Relaxed structures: KNa2Cu3P2

In KNa2Cu3P2, one Na atom in 8 was replaced by Mg or Sr. All runs used one cell of 32 atoms, in which the atoms and the lattice relaxed.

KNa2Cu3P2 (R-3m), relaxed in mBEEF (VASP):
{"group": "R-3m", "cell": {"a": 5.268, "c": 19.49}, "sites": [["Cu", "9d", 0, 0.5, 0.5], ["K", "3a", 0, 0, 0], ["Na", "6c", 0, 0, 0.4101], ["P", "6c", 0, 0, 0.2517]]}

Mg substituting for Na in KNa2Cu3P2 (R-3m), 1 in 8, relaxed in r2SCAN (our DFT code) (doubtful):
{"group": "R3m", "cell": {"a": 10.426, "c": 19.524}, "sites": [["Cu", "9b", 0.0833, 0.1666, 0.6659], ["Cu", "9b", 0.1706, 0.0853, 0.337], ["Cu", "18c", 0.0888, 0.4206, 0.6666], ["K", "3a", 0, 0, 0.5009], ["K", "9b", 0.1679, 0.3359, 0.835], ["Mg", "3a", 0, 0, 0.0693], ["Na", "3a", 0, 0, 0.9027], ["Na", "9b", 0.0016, 0.5008, 0.912], ["Na", "9b", 0.1679, 0.3358, 0.4235], ["P", "3a", 0, 0, 0.2533], ["P", "3a", 0, 0, 0.7509], ["P", "9b", 0.0008, 0.5004, 0.2475], ["P", "9b", 0.0126, 0.5063, 0.7537]]}

Mg substituting for Na in KNa2Cu3P2 (R-3m), 1 in 8, relaxed in PBEsol (our DFT code):
{"group": "R3m", "cell": {"a": 10.395, "c": 19.212}, "sites": [["Cu", "9b", 0.0833, 0.1666, 0.6661], ["Cu", "9b", 0.1697, 0.0848, 0.3352], ["Cu", "18c", 0.0883, 0.4203, 0.667], ["K", "3a", 0, 0, 0.5007], ["K", "9b", 0.1667, 0.3334, 0.8347], ["Mg", "3a", 0, 0, 0.0749], ["Na", "3a", 0, 0, 0.9051], ["Na", "9b", 0.0007, 0.5004, 0.912], ["Na", "9b", 0.1676, 0.3351, 0.4227], ["P", "3a", 0, 0, 0.2493], ["P", "3a", 0, 0, 0.7521], ["P", "9b", 0.0003, 0.5002, 0.2468], ["P", "9b", 0.0092, 0.5046, 0.7545]]}

Sr substituting for Na in KNa2Cu3P2 (R-3m), 1 in 8, relaxed in r2SCAN (our DFT code):
{"group": "R3m", "cell": {"a": 10.6, "c": 19.42}, "sites": [["Cu", "9b", 0.0832, 0.1664, 0.6665], ["Cu", "9b", 0.1665, 0.0832, 0.3334], ["Cu", "18c", 0.0816, 0.4144, 0.6661], ["K", "3a", 0, 0, 0.5], ["K", "9b", 0.0134, 0.5067, 0.5024], ["Na", "3a", 0, 0, 0.9082], ["Na", "9b", 0.1667, 0.3333, 0.422], ["Na", "9b", 0.1674, 0.3348, 0.2436], ["P", "3a", 0, 0, 0.2492], ["P", "3a", 0, 0, 0.751], ["P", "9b", 0.0003, 0.5001, 0.2486], ["P", "9b", 0.1671, 0.3342, 0.0845], ["Sr", "3a", 0, 0, 0.092]]}

Sr substituting for Na in KNa2Cu3P2 (R-3m), 1 in 8, relaxed in PBEsol (our DFT code):
{"group": "R3m", "cell": {"a": 10.543, "c": 19.233}, "sites": [["Cu", "9b", 0.0832, 0.1664, 0.6663], ["Cu", "9b", 0.1665, 0.0833, 0.3337], ["Cu", "18c", 0.0822, 0.4149, 0.6662], ["K", "3a", 0, 0, 0.5], ["K", "9b", 0.013, 0.5065, 0.5022], ["Na", "3a", 0, 0, 0.9087], ["Na", "9b", 0.1667, 0.3335, 0.4214], ["Na", "9b", 0.1671, 0.3343, 0.2442], ["P", "3a", 0, 0, 0.2487], ["P", "3a", 0, 0, 0.7516], ["P", "9b", 0.0002, 0.5001, 0.2476], ["P", "9b", 0.1667, 0.3334, 0.0854], ["Sr", "3a", 0, 0, 0.0914]]}
